Relaxed structures from a DFT study of these cases:
- a large monolayer island on the (111) surface of Cu (Fm-3m); unreconstructed, the B step (close-packed, with a triangular microfacet) and the open step along [11-2]
- the A step (close-packed, with a square microfacet) on the (111) surface of Cu (Fm-3m); unreconstructed, one layer high
- the B step (close-packed, with a triangular microfacet) on the (111) surface of Cu (Fm-3m); unreconstructed, one layer high
- the open step along [11-2] on the (111) surface of Cu (Fm-3m); unreconstructed, one layer high

They can include metastable forms, forms that only their symmetry keeps from distorting, and reference structures, such as a clean host or a free molecule. Many lattices were held, and may come from another functional.

A slab (23 Cu atoms), relaxed in PBEsol:
23
Lattice="2.524 0 0 0 6.1826 0 0 0 28" pbc="T T F"
Cu 1.262 2.088 6.117
Cu 0 4.113 6.748
Cu 1.262 6.155 7.402
Cu 0 2.023 8.199
Cu 1.262 4.119 8.911
Cu 0 6.173 9.624
Cu 1.262 2.057 10.361
Cu 0 4.12 11.086
Cu 1.262 6.18 11.813
Cu 0 2.06 12.544
Cu 1.262 4.122 13.274
Cu 0 0 14
Cu 1.262 2.06 14.726
Cu 0 4.123 15.456
Cu 1.262 0.002 16.187
Cu 0 2.062 16.914
Cu 1.262 4.126 17.639
Cu 0 0.01 18.376
Cu 1.262 2.064 19.089
Cu 0 4.16 19.801
Cu 1.262 0.028 20.598
Cu 0 2.069 21.252
Cu 1.262 4.094 21.883

A slab (4 Cu atoms), relaxed in PBEsol:
4
Lattice="2.524 0 0 1.262 2.1859 0 0 0 18.2" pbc="T T F"
Cu 0 0 6.042
Cu 1.262 0.729 8.077
Cu 2.524 1.457 10.123
Cu 0 0 12.158

A slab (5 Cu atoms), relaxed in PBEsol:
5
Lattice="2.524 0 0 1.262 2.1859 0 0 0 20.2" pbc="T T F"
Cu 0 0 6.006
Cu 1.262 0.729 8.047
Cu 2.524 1.457 10.1
Cu 0 0 12.153
Cu 1.262 0.729 14.194

A slab (6 Cu atoms), relaxed in PBEsol:
6
Lattice="2.524 0 0 1.262 2.1859 0 0 0 22.3" pbc="T T F"
Cu 0 0 6.031
Cu 1.262 0.729 8.069
Cu 2.524 1.457 10.122
Cu 0 0 12.178
Cu 1.262 0.729 14.231
Cu 2.524 1.457 16.269

A slab (7 Cu atoms), relaxed in PBEsol:
7
Lattice="2.524 0 0 1.262 2.1859 0 0 0 24.4" pbc="T T F"
Cu 0 0 6.042
Cu 1.262 0.729 8.083
Cu 2.524 1.457 10.139
Cu 0 0 12.2
Cu 1.262 0.729 14.261
Cu 2.524 1.457 16.317
Cu 0 0 18.358

A slab (8 Cu atoms), relaxed in PBEsol:
8
Lattice="2.524 0 0 1.262 2.1859 0 0 0 26.4" pbc="T T F"
Cu 0 0 6.019
Cu 1.262 0.729 8.058
Cu 2.524 1.457 10.111
Cu 0 0 12.169
Cu 1.262 0.729 14.231
Cu 2.524 1.457 16.289
Cu 0 0 18.342
Cu 1.262 0.729 20.381

A slab (9 Cu atoms), relaxed in PBEsol:
9
Lattice="2.524 0 0 1.262 2.1859 0 0 0 28.5" pbc="T T F"
Cu 0 0 6.038
Cu 1.262 0.729 8.078
Cu 2.524 1.457 10.13
Cu 0 0 12.19
Cu 1.262 0.729 14.25
Cu 2.524 1.457 16.31
Cu 0 0 18.37
Cu 1.262 0.729 20.422
Cu 2.524 1.457 22.462

A slab (10 Cu atoms), relaxed in PBEsol:
10
Lattice="2.524 0 0 1.262 2.1859 0 0 0 30.5" pbc="T T F"
Cu 0 0 6.004
Cu 1.262 0.729 8.043
Cu 2.524 1.457 10.096
Cu 0 0 12.156
Cu 1.262 0.729 14.219
Cu 2.524 1.457 16.281
Cu 0 0 18.344
Cu 1.262 0.729 20.404
Cu 2.524 1.457 22.457
Cu 0 0 24.496

A slab (11 Cu atoms), relaxed in PBEsol:
11
Lattice="2.524 0 0 1.262 2.1859 0 0 0 32.6" pbc="T T F"
Cu 0 0 6.024
Cu 1.262 0.729 8.063
Cu 2.524 1.457 10.117
Cu 0 0 12.177
Cu 1.262 0.729 14.239
Cu 2.524 1.457 16.3
Cu 0 0 18.361
Cu 1.262 0.729 20.423
Cu 2.524 1.457 22.483
Cu 0 0 24.537
Cu 1.262 0.729 26.576

A slab (12 Cu atoms), relaxed in PBEsol:
12
Lattice="2.524 0 0 1.262 2.1859 0 0 0 34.7" pbc="T T F"
Cu 0 0 6.039
Cu 1.262 0.729 8.078
Cu 2.524 1.457 10.132
Cu 0 0 12.193
Cu 1.262 0.729 14.255
Cu 2.524 1.457 16.319
Cu 0 0 18.381
Cu 1.262 0.729 20.445
Cu 2.524 1.457 22.507
Cu 0 0 24.568
Cu 1.262 0.729 26.622
Cu 2.524 1.457 28.661

A slab (13 Cu atoms), relaxed in PBEsol:
13
Lattice="2.524 0 0 1.262 2.1859 0 0 0 36.7" pbc="T T F"
Cu 0 0 6.008
Cu 1.262 0.729 8.048
Cu 2.524 1.457 10.102
Cu 0 0 12.162
Cu 1.262 0.729 14.225
Cu 2.524 1.457 16.287
Cu 0 0 18.35
Cu 1.262 0.729 20.413
Cu 2.524 1.457 22.475
Cu 0 0 24.538
Cu 1.262 0.729 26.598
Cu 2.524 1.457 28.652
Cu 0 0 30.692

A slab (17 Cu atoms), relaxed in PBEsol:
17
Lattice="2.524 0 0 0 6.1826 0 0 0 23.7" pbc="T T F"
Cu 0 2.097 6.146
Cu 1.262 4.121 6.777
Cu 0 6.162 7.437
Cu 1.262 2.027 8.232
Cu 0 4.121 8.943
Cu 1.262 6.174 9.659
Cu 0 2.057 10.395
Cu 1.262 4.121 11.122
Cu 0 0 11.85
Cu 1.262 2.062 12.578
Cu 0 4.125 13.305
Cu 1.262 0.008 14.041
Cu 0 2.061 14.757
Cu 1.262 4.156 15.468
Cu 0 0.02 16.263
Cu 1.262 2.062 16.923
Cu 0 4.085 17.554

A slab (32 Cu atoms), relaxed in PBEsol:
32
Lattice="2.524 0 0 1.262 8.2755 0 0 0 28.9" pbc="T T F"
Cu 1.893 0.353 6.133
Cu 0.631 2.426 6.594
Cu 1.893 4.509 7.114
Cu 3.155 6.614 7.585
Cu 0.631 0.447 8.212
Cu 1.893 2.59 8.748
Cu 3.155 4.719 9.259
Cu 1.893 6.826 9.805
Cu 1.893 0.673 10.368
Cu 0.631 2.799 10.914
Cu 1.893 4.913 11.442
Cu 3.155 7.027 11.991
Cu 0.631 0.87 12.546
Cu 1.893 2.988 13.094
Cu 3.155 5.101 13.625
Cu 1.893 7.218 14.176
Cu 1.893 1.058 14.724
Cu 0.631 3.175 15.275
Cu 1.893 5.288 15.806
Cu 3.155 7.405 16.354
Cu 0.631 1.248 16.909
Cu 1.893 3.363 17.458
Cu 3.155 5.477 17.986
Cu 1.893 7.603 18.532
Cu 1.893 1.45 19.095
Cu 0.631 3.556 19.641
Cu 1.893 5.686 20.152
Cu 3.155 7.829 20.688
Cu 0.631 1.662 21.315
Cu 1.893 3.767 21.786
Cu 3.155 5.849 22.306
Cu 1.893 7.922 22.767

A slab (23 Cu atoms), relaxed in PBEsol:
23
Lattice="2.524 0 0 1.262 8.2755 0 0 0 24" pbc="T T F"
Cu 2.524 1.607 6.147
Cu 1.262 3.681 6.603
Cu 2.524 5.76 7.11
Cu 1.262 7.863 7.592
Cu 1.262 1.695 8.221
Cu 2.524 3.838 8.752
Cu 1.262 5.967 9.263
Cu 2.524 8.074 9.811
Cu 2.524 1.919 10.379
Cu 1.262 4.042 10.911
Cu 2.524 6.158 11.441
Cu 0 0 12
Cu 1.262 2.117 12.559
Cu 2.524 4.234 13.089
Cu 1.262 6.356 13.621
Cu 1.262 0.201 14.189
Cu 2.524 2.308 14.737
Cu 1.262 4.438 15.248
Cu 2.524 6.581 15.779
Cu 2.524 0.413 16.408
Cu 1.262 2.516 16.89
Cu 2.524 4.594 17.397
Cu 1.262 6.668 17.853

A slab (41 Cu atoms), relaxed in PBEsol:
41
Lattice="2.524 0 0 0 10.4068 0 0 0 29.3" pbc="T T F"
Cu 0 9.256 6.122
Cu 1.262 0.941 6.497
Cu 0 3.05 6.913
Cu 1.262 5.171 7.308
Cu 0 7.304 7.669
Cu 1.262 9.446 8.195
Cu 0 1.209 8.636
Cu 1.262 3.357 9.049
Cu 0 5.509 9.445
Cu 1.262 7.638 9.878
Cu 0 9.786 10.339
Cu 1.262 1.528 10.781
Cu 0 3.675 11.195
Cu 1.262 5.815 11.611
Cu 0 7.955 12.048
Cu 1.262 10.1 12.496
Cu 0 1.84 12.933
Cu 1.262 3.983 13.355
Cu 0 6.121 13.779
Cu 1.262 8.262 14.211
Cu 0 0 14.65
Cu 1.262 2.145 15.089
Cu 0 4.285 15.521
Cu 1.262 6.424 15.945
Cu 0 8.567 16.367
Cu 1.262 0.307 16.804
Cu 0 2.452 17.252
Cu 1.262 4.592 17.689
Cu 0 6.732 18.105
Cu 1.262 8.879 18.519
Cu 0 0.62 18.961
Cu 1.262 2.769 19.422
Cu 0 4.898 19.855
Cu 1.262 7.05 20.251
Cu 0 9.198 20.664
Cu 1.262 0.96 21.105
Cu 0 3.103 21.631
Cu 1.262 5.235 21.992
Cu 0 7.357 22.387
Cu 1.262 9.466 22.803
Cu 0 1.151 23.178

A slab (29 Cu atoms), relaxed in PBEsol:
29
Lattice="2.524 0 0 0 10.4068 0 0 0 24.1" pbc="T T F"
Cu 0 1.311 6.131
Cu 1.262 3.407 6.477
Cu 0 5.513 6.904
Cu 1.262 7.633 7.308
Cu 0 9.764 7.67
Cu 1.262 1.497 8.2
Cu 0 3.663 8.623
Cu 1.262 5.809 9.036
Cu 0 7.96 9.442
Cu 1.262 10.088 9.876
Cu 0 1.831 10.341
Cu 1.262 3.978 10.77
Cu 0 6.122 11.178
Cu 1.262 8.264 11.603
Cu 0 0 12.05
Cu 1.262 2.143 12.497
Cu 0 4.285 12.922
Cu 1.262 6.429 13.33
Cu 0 8.576 13.759
Cu 1.262 0.319 14.224
Cu 0 2.447 14.658
Cu 1.262 4.598 15.064
Cu 0 6.744 15.477
Cu 1.262 8.91 15.9
Cu 0 0.643 16.43
Cu 1.262 2.774 16.792
Cu 0 4.893 17.196
Cu 1.262 7 17.623
Cu 0 9.095 17.969

A slab (49 Cu atoms), relaxed in PBEsol:
49
Lattice="2.524 0 0 1.262 12.5568 0 0 0 29.2" pbc="T T F"
Cu 1.262 11.123 6.122
Cu 1.262 0.673 6.419
Cu 2.524 2.794 6.782
Cu 1.262 4.932 7.108
Cu 2.524 7.073 7.431
Cu 1.262 9.22 7.725
Cu 2.524 11.379 8.185
Cu 2.524 1.003 8.55
Cu 1.262 3.164 8.901
Cu 2.524 5.322 9.232
Cu 1.262 7.485 9.555
Cu 2.524 9.628 9.926
Cu 1.262 11.789 10.314
Cu 1.262 1.395 10.684
Cu 2.524 3.553 11.033
Cu 1.262 5.71 11.366
Cu 2.524 7.861 11.713
Cu 1.262 10.016 12.08
Cu 2.524 12.175 12.457
Cu 2.524 1.783 12.824
Cu 1.262 3.941 13.18
Cu 2.524 6.094 13.522
Cu 1.262 8.245 13.874
Cu 2.524 10.399 14.233
Cu 0 0 14.6
Cu 1.262 2.157 14.967
Cu 2.524 4.312 15.326
Cu 1.262 6.462 15.678
Cu 2.524 8.616 16.02
Cu 1.262 10.774 16.376
Cu 1.262 0.382 16.743
Cu 2.524 2.541 17.12
Cu 1.262 4.696 17.487
Cu 2.524 6.847 17.834
Cu 1.262 9.004 18.167
Cu 2.524 11.162 18.516
Cu 2.524 0.767 18.886
Cu 1.262 2.929 19.274
Cu 2.524 5.072 19.645
Cu 1.262 7.234 19.968
Cu 2.524 9.393 20.299
Cu 1.262 11.553 20.65
Cu 1.262 1.177 21.015
Cu 2.524 3.337 21.475
Cu 1.262 5.484 21.769
Cu 2.524 7.624 22.092
Cu 1.262 9.762 22.418
Cu 2.524 11.884 22.781
Cu 2.524 1.434 23.078

A slab (36 Cu atoms), relaxed in PBEsol:
36
Lattice="2.524 0 0 1.262 12.5568 0 0 0 24.6" pbc="T T F"
Cu 0.631 0.021 6.155
Cu 1.893 2.128 6.449
Cu 0.631 4.251 6.803
Cu 1.893 6.39 7.146
Cu 3.155 8.532 7.476
Cu 1.893 10.68 7.762
Cu 1.893 0.285 8.214
Cu 0.631 2.466 8.584
Cu 1.893 4.623 8.926
Cu 3.155 6.78 9.267
Cu 1.893 8.942 9.593
Cu 3.155 11.082 9.952
Cu 0.631 0.687 10.344
Cu 1.893 2.848 10.717
Cu 0.631 5.003 11.06
Cu 1.893 7.161 11.396
Cu 3.155 9.315 11.739
Cu 1.893 11.475 12.106
Cu 1.893 1.082 12.494
Cu 0.631 3.242 12.861
Cu 1.893 5.396 13.204
Cu 3.155 7.554 13.54
Cu 1.893 9.709 13.883
Cu 3.155 11.87 14.256
Cu 0.631 1.474 14.648
Cu 1.893 3.615 15.007
Cu 0.631 5.777 15.333
Cu 1.893 7.934 15.674
Cu 3.155 10.09 16.016
Cu 1.893 12.272 16.386
Cu 1.893 1.877 16.838
Cu 0.631 4.025 17.124
Cu 1.893 6.167 17.454
Cu 3.155 8.306 17.797
Cu 1.893 10.429 18.151
Cu 3.155 12.536 18.445

A slab (20 Cu atoms), relaxed in PBEsol:
20
Lattice="2.524 0 0 1.262 5.501 0 0 0 27.6" pbc="T T F"
Cu 3.155 2.763 6.154
Cu 1.893 4.775 6.857
Cu 1.893 1.265 7.645
Cu 3.155 3.323 8.513
Cu 1.893 5.361 9.311
Cu 1.893 1.879 10.125
Cu 3.155 3.912 10.945
Cu 0.631 0.435 11.762
Cu 1.893 2.459 12.572
Cu 3.155 4.485 13.39
Cu 0.631 1.016 14.21
Cu 1.893 3.042 15.028
Cu 3.155 5.066 15.838
Cu 0.631 1.589 16.655
Cu 1.893 3.622 17.475
Cu 1.893 0.14 18.289
Cu 0.631 2.178 19.087
Cu 1.893 4.236 19.955
Cu 1.893 0.726 20.743
Cu 0.631 2.738 21.446

A slab (29 Cu atoms), relaxed in PBEsol:
29
Lattice="2.524 0 0 0 7.5721 0 0 0 28.7" pbc="T T F"
Cu 0 0.877 6.156
Cu 1.262 2.949 6.672
Cu 0 5.036 7.213
Cu 1.262 7.103 7.782
Cu 0 1.665 8.444
Cu 1.262 3.794 9.006
Cu 0 5.895 9.594
Cu 1.262 0.413 10.197
Cu 0 2.526 10.785
Cu 1.262 4.63 11.378
Cu 0 6.729 11.976
Cu 1.262 1.261 12.566
Cu 0 3.364 13.159
Cu 1.262 5.467 13.756
Cu 0 0 14.35
Cu 1.262 2.105 14.944
Cu 0 4.208 15.541
Cu 1.262 6.311 16.134
Cu 0 0.843 16.724
Cu 1.262 2.943 17.322
Cu 0 5.046 17.915
Cu 1.262 7.159 18.503
Cu 0 1.677 19.106
Cu 1.262 3.778 19.694
Cu 0 5.907 20.256
Cu 1.262 0.469 20.918
Cu 0 2.536 21.487
Cu 1.262 4.623 22.028
Cu 0 6.695 22.544

A slab (21 Cu atoms), relaxed in PBEsol:
21
Lattice="2.524 0 0 0 7.5721 0 0 0 23.9" pbc="T T F"
Cu 0 1.722 6.121
Cu 1.262 3.79 6.642
Cu 0 5.875 7.182
Cu 1.262 0.372 7.75
Cu 0 2.506 8.417
Cu 1.262 4.636 8.98
Cu 0 6.739 9.567
Cu 1.262 1.255 10.173
Cu 0 3.369 10.763
Cu 1.262 5.473 11.354
Cu 0 0 11.95
Cu 1.262 2.099 12.546
Cu 0 4.203 13.137
Cu 1.262 6.317 13.727
Cu 0 0.833 14.333
Cu 1.262 2.936 14.92
Cu 0 5.066 15.483
Cu 1.262 7.2 16.15
Cu 0 1.697 16.718
Cu 1.262 3.782 17.258
Cu 0 5.85 17.779

A slab (38 Cu atoms), relaxed in PBEsol:
38
Lattice="2.524 0 0 1.262 9.6937 0 0 0 29.2" pbc="T T F"
Cu 3.155 9.008 6.12
Cu 0.631 1.412 6.515
Cu 1.893 3.523 6.966
Cu 3.155 5.646 7.388
Cu 1.893 7.751 7.821
Cu 1.893 0.226 8.362
Cu 0.631 2.381 8.81
Cu 1.893 4.53 9.251
Cu 3.155 6.661 9.71
Cu 1.893 8.776 10.19
Cu 1.893 1.226 10.655
Cu 0.631 3.372 11.109
Cu 1.893 5.509 11.569
Cu 3.155 7.639 12.05
Cu 0.631 0.08 12.51
Cu 1.893 2.221 12.971
Cu 0.631 4.356 13.433
Cu 1.893 6.485 13.903
Cu 3.155 8.624 14.372
Cu 0.631 1.07 14.828
Cu 1.893 3.208 15.297
Cu 3.155 5.338 15.767
Cu 1.893 7.473 16.229
Cu 3.155 9.614 16.69
Cu 0.631 2.055 17.15
Cu 1.893 4.185 17.631
Cu 3.155 6.321 18.091
Cu 1.893 8.468 18.545
Cu 1.893 0.918 19.01
Cu 0.631 3.033 19.49
Cu 1.893 5.164 19.949
Cu 3.155 7.313 20.39
Cu 1.893 9.468 20.838
Cu 1.893 1.943 21.379
Cu 0.631 4.047 21.812
Cu 1.893 6.17 22.234
Cu 3.155 8.282 22.685
Cu 0.631 0.686 23.08

A slab (27 Cu atoms), relaxed in PBEsol:
27
Lattice="2.524 0 0 1.262 9.6937 0 0 0 24.1" pbc="T T F"
Cu 2.524 1.355 6.138
Cu 1.262 3.457 6.53
Cu 2.524 5.569 6.972
Cu 1.262 7.689 7.395
Cu 1.262 0.1 7.837
Cu 2.524 2.276 8.375
Cu 1.262 4.43 8.821
Cu 2.524 6.575 9.26
Cu 1.262 8.706 9.717
Cu 1.262 1.132 10.199
Cu 2.524 3.278 10.666
Cu 1.262 5.425 11.121
Cu 2.524 7.564 11.577
Cu 0 0 12.05
Cu 1.262 2.13 12.523
Cu 2.524 4.268 12.979
Cu 1.262 6.416 13.434
Cu 2.524 8.562 13.901
Cu 2.524 0.988 14.383
Cu 1.262 3.118 14.84
Cu 2.524 5.263 15.279
Cu 1.262 7.418 15.725
Cu 2.524 9.594 16.263
Cu 2.524 2.005 16.705
Cu 1.262 4.125 17.128
Cu 2.524 6.237 17.57
Cu 1.262 8.338 17.962

A slab (55 Cu atoms), relaxed in PBEsol:
55
Lattice="2.524 0 0 1.262 13.9964 0 0 0 29.4" pbc="T T F"
Cu 2.524 11.685 6.129
Cu 1.262 13.804 6.373
Cu 1.262 1.948 6.676
Cu 2.524 4.091 6.997
Cu 1.262 6.234 7.326
Cu 2.524 8.385 7.614
Cu 1.262 10.521 7.907
Cu 2.524 12.726 8.302
Cu 2.524 0.909 8.597
Cu 1.262 3.074 8.913
Cu 2.524 5.232 9.239
Cu 1.262 7.401 9.551
Cu 2.524 9.56 9.868
Cu 1.262 11.705 10.206
Cu 2.524 13.878 10.521
Cu 2.524 2.049 10.836
Cu 1.262 4.213 11.158
Cu 2.524 6.379 11.477
Cu 1.262 8.536 11.801
Cu 2.524 10.69 12.134
Cu 1.262 12.853 12.452
Cu 1.262 1.021 12.766
Cu 2.524 3.185 13.083
Cu 1.262 5.349 13.405
Cu 2.524 7.509 13.734
Cu 1.262 9.667 14.064
Cu 2.524 11.828 14.384
Cu 0 0 14.7
Cu 1.262 2.168 15.016
Cu 2.524 4.33 15.336
Cu 1.262 6.488 15.666
Cu 2.524 8.648 15.995
Cu 1.262 10.812 16.317
Cu 2.524 12.976 16.634
Cu 2.524 1.143 16.948
Cu 1.262 3.306 17.266
Cu 2.524 5.461 17.599
Cu 1.262 7.618 17.923
Cu 2.524 9.784 18.242
Cu 1.262 11.948 18.564
Cu 1.262 0.119 18.879
Cu 2.524 2.291 19.194
Cu 1.262 4.436 19.532
Cu 2.524 6.596 19.849
Cu 1.262 8.765 20.161
Cu 2.524 10.923 20.487
Cu 1.262 13.087 20.803
Cu 1.262 1.271 21.098
Cu 2.524 3.475 21.493
Cu 1.262 5.612 21.786
Cu 2.524 7.762 22.074
Cu 1.262 9.905 22.403
Cu 2.524 12.049 22.724
Cu 2.524 0.193 23.027
Cu 1.262 2.312 23.271

A slab (40 Cu atoms), relaxed in PBEsol:
40
Lattice="2.524 0 0 1.262 13.9964 0 0 0 24.6" pbc="T T F"
Cu 3.155 13.9 6.141
Cu 0.631 2.02 6.4
Cu 1.893 4.156 6.721
Cu 0.631 6.3 7.028
Cu 1.893 8.452 7.325
Cu 3.155 10.603 7.609
Cu 1.893 12.738 7.914
Cu 1.893 0.946 8.322
Cu 0.631 3.118 8.636
Cu 1.893 5.284 8.949
Cu 3.155 7.451 9.252
Cu 1.893 9.62 9.548
Cu 3.155 11.785 9.867
Cu 1.893 13.928 10.217
Cu 1.893 2.098 10.552
Cu 0.631 4.263 10.876
Cu 1.893 6.431 11.184
Cu 3.155 8.601 11.484
Cu 1.893 10.763 11.795
Cu 3.155 12.918 12.132
Cu 0.631 1.079 12.468
Cu 1.893 3.233 12.805
Cu 0.631 5.395 13.116
Cu 1.893 7.565 13.416
Cu 3.155 9.733 13.724
Cu 1.893 11.898 14.048
Cu 1.893 0.068 14.383
Cu 0.631 2.212 14.733
Cu 1.893 4.376 15.052
Cu 0.631 6.546 15.348
Cu 1.893 8.713 15.651
Cu 3.155 10.878 15.964
Cu 1.893 13.05 16.278
Cu 1.893 1.258 16.686
Cu 0.631 3.393 16.991
Cu 1.893 5.545 17.275
Cu 3.155 7.696 17.572
Cu 1.893 9.84 17.879
Cu 3.155 11.976 18.2
Cu 0.631 0.096 18.459

A slab (35 Cu atoms), relaxed in PBEsol:
35
Lattice="4.3717 0 0 -1.4572 5.4525 0 0 0 28.2" pbc="T T F"
Cu 0.73 1.976 6.153
Cu 2.914 3.103 6.552
Cu 0.719 4.279 6.96
Cu 2.911 5.431 7.401
Cu 2.204 1.12 7.873
Cu -0.009 2.309 8.407
Cu 2.177 3.498 8.873
Cu -0.005 4.67 9.34
Cu 3.639 0.38 9.811
Cu 1.46 1.55 10.286
Cu -0.726 2.72 10.766
Cu 1.457 3.89 11.246
Cu -0.729 5.061 11.716
Cu 2.917 0.777 12.193
Cu 0.733 1.946 12.675
Cu 2.918 3.115 13.147
Cu 0.729 4.285 13.624
Cu 0 0 14.1
Cu 2.186 1.167 14.576
Cu -0.004 2.337 15.053
Cu 2.182 3.507 15.525
Cu -0.002 4.676 16.007
Cu 3.643 0.392 16.484
Cu 1.457 1.562 16.954
Cu 3.641 2.732 17.434
Cu 1.454 3.902 17.914
Cu -0.724 5.072 18.389
Cu 2.92 0.783 18.86
Cu 0.737 1.954 19.327
Cu 2.924 3.143 19.793
Cu 0.711 4.332 20.327
Cu 0.004 0.022 20.799
Cu 2.195 1.173 21.24
Cu 0.001 2.349 21.648
Cu 2.184 3.476 22.047

A slab (25 Cu atoms), relaxed in PBEsol:
25
Lattice="4.3717 0 0 -1.4572 5.4525 0 0 0 23.4" pbc="T T F"
Cu -0.003 2.361 6.134
Cu 2.183 3.481 6.526
Cu -0.011 4.659 6.939
Cu 3.638 0.36 7.381
Cu 1.473 1.502 7.855
Cu 3.629 2.693 8.388
Cu 1.444 3.883 8.85
Cu -0.738 5.057 9.319
Cu 2.907 0.766 9.795
Cu 0.728 1.938 10.27
Cu 2.912 3.11 10.744
Cu 0.727 4.282 11.224
Cu 0 0 11.7
Cu 2.188 1.17 12.176
Cu 0.002 2.342 12.656
Cu 2.186 3.515 13.13
Cu 0.008 4.686 13.605
Cu 3.653 0.395 14.081
Cu 1.471 1.569 14.55
Cu -0.715 2.759 15.012
Cu 1.442 3.95 15.545
Cu -0.724 5.093 16.019
Cu 2.925 0.793 16.461
Cu 0.731 1.971 16.874
Cu 2.917 3.092 17.266

A slab (52 Cu atoms), relaxed in PBEsol:
52
Lattice="4.3717 0 0 -1.4572 7.8475 0 0 0 28.9" pbc="T T F"
Cu 4.008 0.405 6.155
Cu 1.823 1.574 6.421
Cu -0.367 2.783 6.713
Cu 1.813 3.98 7.027
Cu -0.376 5.19 7.323
Cu 1.822 6.397 7.62
Cu -0.34 7.591 7.955
Cu 3.272 0.985 8.354
Cu 1.086 2.219 8.686
Cu 3.271 3.451 9.002
Cu 1.08 4.676 9.313
Cu 3.268 5.89 9.641
Cu 1.086 7.097 9.981
Cu 0.369 0.465 10.315
Cu 2.556 1.688 10.648
Cu 0.361 2.912 10.978
Cu 2.542 4.133 11.305
Cu 0.357 5.346 11.632
Cu 2.547 6.562 11.963
Cu 0.365 7.781 12.301
Cu 4.012 1.15 12.633
Cu 1.826 2.369 12.956
Cu -0.363 3.588 13.292
Cu 1.821 4.807 13.627
Cu -0.364 6.022 13.952
Cu 1.822 7.237 14.282
Cu 1.093 0.61 14.618
Cu 3.279 1.826 14.948
Cu 1.093 3.041 15.273
Cu 3.278 4.26 15.608
Cu 1.088 5.478 15.944
Cu -1.098 6.697 16.267
Cu 2.549 0.067 16.599
Cu 0.367 1.285 16.937
Cu 2.557 2.502 17.268
Cu 0.372 3.714 17.595
Cu 2.554 4.935 17.922
Cu 0.359 6.159 18.252
Cu 2.545 7.383 18.585
Cu 1.829 0.75 18.919
Cu -0.353 1.957 19.259
Cu 1.834 3.171 19.587
Cu -0.356 4.397 19.898
Cu 1.828 5.628 20.214
Cu -0.358 6.863 20.546
Cu 3.254 0.257 20.945
Cu 1.093 1.45 21.28
Cu 3.29 2.657 21.577
Cu 1.102 3.868 21.873
Cu 3.282 5.064 22.187
Cu 1.092 6.274 22.479
Cu -1.094 7.442 22.745

A slab (38 Cu atoms), relaxed in PBEsol:
38
Lattice="4.3717 0 0 -1.4572 7.8475 0 0 0 24.3" pbc="T T F"
Cu 3.282 1.081 6.18
Cu 1.096 2.254 6.446
Cu 3.277 3.463 6.728
Cu 1.086 4.66 7.039
Cu 3.268 5.869 7.333
Cu 1.093 7.075 7.636
Cu 0.39 0.421 7.981
Cu 2.546 1.666 8.379
Cu 0.359 2.9 8.707
Cu 2.542 4.128 9.02
Cu 0.351 5.353 9.327
Cu 2.537 6.564 9.654
Cu 0.355 7.774 10.002
Cu 4.01 1.14 10.334
Cu 1.825 2.364 10.667
Cu -0.368 3.588 10.998
Cu 1.809 4.81 11.323
Cu -0.378 6.024 11.647
Cu 1.818 7.238 11.978
Cu 1.097 0.609 12.322
Cu 3.292 1.823 12.653
Cu 1.106 3.038 12.977
Cu 3.283 4.259 13.302
Cu 1.089 5.483 13.633
Cu -1.096 6.707 13.966
Cu 2.56 0.074 14.298
Cu 0.378 1.283 14.646
Cu 2.564 2.495 14.973
Cu 0.372 3.719 15.28
Cu 2.555 4.947 15.593
Cu 0.369 6.182 15.921
Cu 2.525 7.426 16.319
Cu 1.821 0.772 16.664
Cu -0.354 1.978 16.967
Cu 1.829 3.187 17.261
Cu -0.362 4.384 17.572
Cu 1.818 5.594 17.854
Cu -0.367 6.766 18.12

A slab (70 Cu atoms), relaxed in PBEsol:
70
Lattice="4.3717 0 0 -1.4572 10.3043 0 0 0 29.4" pbc="T T F"
Cu 0.368 8.951 6.135
Cu 2.553 10.139 6.327
Cu 1.819 1.059 6.536
Cu 4.001 2.275 6.78
Cu 1.815 3.495 7.024
Cu -0.37 4.722 7.259
Cu 1.815 5.953 7.483
Cu -0.359 7.181 7.71
Cu 1.848 8.394 7.971
Cu -0.37 9.662 8.292
Cu 3.27 0.611 8.546
Cu 1.082 1.855 8.785
Cu 3.266 3.096 9.026
Cu 1.08 4.337 9.268
Cu 3.266 5.576 9.504
Cu 1.084 6.808 9.763
Cu -1.097 8.033 10.025
Cu 1.1 9.268 10.285
Cu 0.371 0.203 10.538
Cu 2.551 1.448 10.795
Cu 0.363 2.688 11.038
Cu 2.546 3.925 11.285
Cu 0.36 5.16 11.533
Cu 2.549 6.391 11.787
Cu 0.367 7.625 12.048
Cu 2.556 8.859 12.307
Cu 0.37 10.096 12.558
Cu 4.01 1.03 12.802
Cu 1.819 2.269 13.058
Cu -0.369 3.505 13.307
Cu 1.817 4.741 13.56
Cu -0.368 5.974 13.812
Cu 1.82 7.21 14.068
Cu -0.364 8.448 14.325
Cu 1.823 9.685 14.577
Cu 1.091 0.619 14.823
Cu 3.278 1.856 15.075
Cu 1.094 3.095 15.332
Cu 3.282 4.33 15.588
Cu 1.098 5.564 15.84
Cu 3.284 6.799 16.093
Cu 1.095 8.035 16.342
Cu -1.095 9.275 16.598
Cu 2.544 0.209 16.842
Cu 0.358 1.445 17.093
Cu 2.547 2.679 17.352
Cu 0.366 3.914 17.613
Cu 2.555 5.145 17.867
Cu 0.369 6.379 18.115
Cu 2.552 7.616 18.362
Cu 0.364 8.857 18.605
Cu 2.543 10.101 18.862
Cu 1.814 1.037 19.115
Cu 4.012 2.271 19.375
Cu 1.831 3.496 19.637
Cu -0.352 4.729 19.896
Cu 1.835 5.967 20.132
Cu -0.352 7.208 20.374
Cu 1.832 8.449 20.615
Cu -0.355 9.693 20.854
Cu 3.285 0.642 21.108
Cu 1.066 1.91 21.429
Cu 3.273 3.124 21.69
Cu 1.099 4.351 21.917
Cu 3.285 5.582 22.141
Cu 1.099 6.809 22.376
Cu -1.087 8.029 22.62
Cu 1.096 9.245 22.864
Cu 0.361 0.165 23.073
Cu 2.547 1.353 23.265
